Relaxed surfaces of TiHf2Pt3Zn3 (P63/mmc)

Miller indices refer to the conventional cell with roughly a = 4.4 Å, c = 18.0 Å. A slab's termination, or an adsorbate's site, needn't be the most stable one. Unless it was free, the lattice is the bulk crystal's, which may come from another functional.

A (0001) slab (8 Hf, 12 Pt, 4 Ti and 12 Zn atoms), relaxed in r2SCAN with the first 12 atoms held:
36
Lattice="4.41 0 0 0 7.6383 0 0 0 30.6143" pbc="T T F"
Zn 2.205 1.273 13.094
Zn 0 5.092 13.094
Pt 0 2.546 13.178
Pt 2.205 6.365 13.178
Hf 0 0 14.555
Hf 2.205 3.819 14.555
Pt 2.205 1.273 16.059
Zn 0 2.546 16.059
Pt 0 5.092 16.059
Zn 2.205 6.365 16.059
Hf 0 0 17.563
Hf 2.205 3.819 17.563
Zn 2.205 1.279 7.242
Zn 0 5.098 7.242
Pt 0 2.552 7.799
Pt 2.205 6.371 7.799
Hf 0 0.006 8.882
Hf 2.205 3.825 8.882
Pt 2.205 1.274 10.433
Pt 0 5.093 10.433
Zn 0 2.547 10.473
Zn 2.205 6.366 10.473
Ti 2.205 3.817 11.757
Ti 0 7.637 11.757
Pt 0 2.544 18.912
Pt 2.205 6.363 18.912
Zn 2.205 1.271 19.031
Zn 0 5.09 19.031
Ti 2.205 3.818 20.252
Ti 0 7.637 20.252
Zn 0 2.544 21.522
Zn 2.205 6.363 21.522
Pt 2.205 1.271 21.851
Pt 0 5.09 21.851
Hf 2.205 3.817 22.839
Hf 0 7.636 22.839

A (0001) slab (8 Hf, 12 Pt, 4 Ti and 12 Zn atoms), relaxed in r2SCAN with the first 14 atoms held:
36
Lattice="4.41 0 0 0 7.6383 0 0 0 30.8037" pbc="T T F"
Hf 0 0 13.284
Hf 2.205 3.819 13.284
Zn 2.205 1.273 14.744
Pt 0 2.546 14.661
Zn 0 5.092 14.744
Pt 2.205 6.365 14.661
Ti 0 0 16.059
Ti 2.205 3.819 16.059
Zn 0 2.546 17.374
Zn 2.205 6.365 17.374
Pt 2.205 1.273 17.457
Pt 0 5.092 17.457
Hf 0 0 18.835
Hf 2.205 3.819 18.835
Ti 0 0.002 7.685
Ti 2.205 3.821 7.685
Pt 0 2.547 8.613
Pt 2.205 6.366 8.613
Zn 2.205 1.274 8.859
Zn 0 5.093 8.859
Hf 0 0.002 10.324
Hf 2.205 3.821 10.324
Pt 2.205 1.272 11.706
Pt 0 5.091 11.706
Zn 0 2.546 11.802
Zn 2.205 6.365 11.802
Pt 0 2.545 20.244
Pt 2.205 6.364 20.244
Zn 2.205 1.271 20.336
Zn 0 5.091 20.336
Hf 2.205 3.818 21.932
Hf 0 7.637 21.932
Pt 2.205 1.271 23.006
Pt 0 5.091 23.006
Zn 0 2.545 23.55
Zn 2.205 6.364 23.55
